Relaxed structures: In0.1875Ga0.8125As/In0.4375Ga0.5625As on GaAs(001)

Each layer is strained to the substrate's lattice, and an alloy is one quasirandom cell.

A superlattice of the two layers (As48Ga34In14), relaxed in r2SCAN:
96
Lattice="7.9917 0 0 0 7.9917 0 0 0 35.5064" pbc="T T T"
Ga 4.007 4.008 0.708
Ga 7.977 4.014 0.702
Ga 4.01 7.974 0.718
In 7.98 7.972 0.712
As 2.013 3.997 2.124
As 5.976 4.018 2.154
As 2.104 7.989 2.212
As 5.89 7.974 2.241
Ga 2.051 2.015 3.588
Ga 5.941 2.017 3.591
Ga 2.052 5.976 3.593
Ga 5.94 5.977 3.627
As 0.002 2 4.899
As 0.009 5.992 4.913
As 3.995 2.011 5.106
As 3.988 5.981 5.12
In 0.003 0.004 6.538
In 0.003 3.992 6.541
Ga 3.994 0.003 6.557
Ga 3.994 3.993 6.552
As 2.085 0.001 8.086
As 5.907 0 8.083
As 2.099 3.994 8.065
As 5.894 3.995 8.062
Ga 2.047 2.012 9.487
Ga 5.945 2.012 9.487
Ga 2.047 5.979 9.487
Ga 5.945 5.98 9.487
As 0.002 2.085 10.834
As 0.001 5.907 10.837
As 3.994 1.996 10.964
As 3.995 5.995 10.968
In 0.004 0.002 12.376
Ga 3.994 0.003 12.381
Ga 0.002 3.993 12.362
Ga 3.994 3.993 12.374
As 2.013 3.992 13.808
As 5.979 3.987 13.795
As 2.104 0.003 13.896
As 5.89 0.008 13.882
Ga 5.943 5.976 15.234
Ga 2.052 2.015 15.278
Ga 5.941 2.016 15.27
Ga 2.053 5.976 15.264
As 7.989 1.999 16.585
As 7.978 5.991 16.55
As 4 2.011 16.79
As 4.02 5.978 16.756
Ga 4.014 4.01 18.213
In 7.965 4.01 18.201
Ga 4.015 7.973 18.214
In 7.967 7.975 18.197
As 2.094 4.077 19.679
As 2.084 7.909 19.697
As 5.904 0.006 19.779
As 5.889 3.991 19.761
In 2.038 2.009 21.226
Ga 5.935 2.012 21.203
Ga 2.049 5.98 21.179
Ga 5.947 5.982 21.18
As 7.991 5.917 22.536
As 7.874 2.09 22.663
As 4.001 5.993 22.666
As 4.101 1.992 22.793
Ga 4.023 4.031 24.134
Ga 7.945 4.044 24.117
Ga 4.039 7.95 24.142
In 7.955 7.96 24.147
As 1.998 4.001 25.485
As 2.11 0.003 25.585
As 5.972 4.102 25.607
As 5.885 7.893 25.707
In 2.076 2.029 27.184
In 5.936 2.026 27.19
In 2.061 5.97 27.181
Ga 5.933 5.974 27.18
As 7.887 5.989 28.589
As 0.012 1.999 28.715
As 4.105 5.978 28.812
As 4.007 2.006 28.941
Ga 4.039 4.032 30.299
In 7.951 4.037 30.281
Ga 4.04 7.95 30.303
In 7.954 7.946 30.275
As 2.097 4.112 31.736
As 2.086 7.873 31.756
As 5.894 3.999 31.869
As 5.912 7.986 31.888
In 2.037 2.009 33.239
Ga 5.938 2.01 33.294
Ga 2.051 5.978 33.28
Ga 5.949 5.979 33.3
As 0.009 5.905 34.646
As 7.904 2.088 34.72
As 4.067 1.992 34.846
As 3.995 5.993 34.777
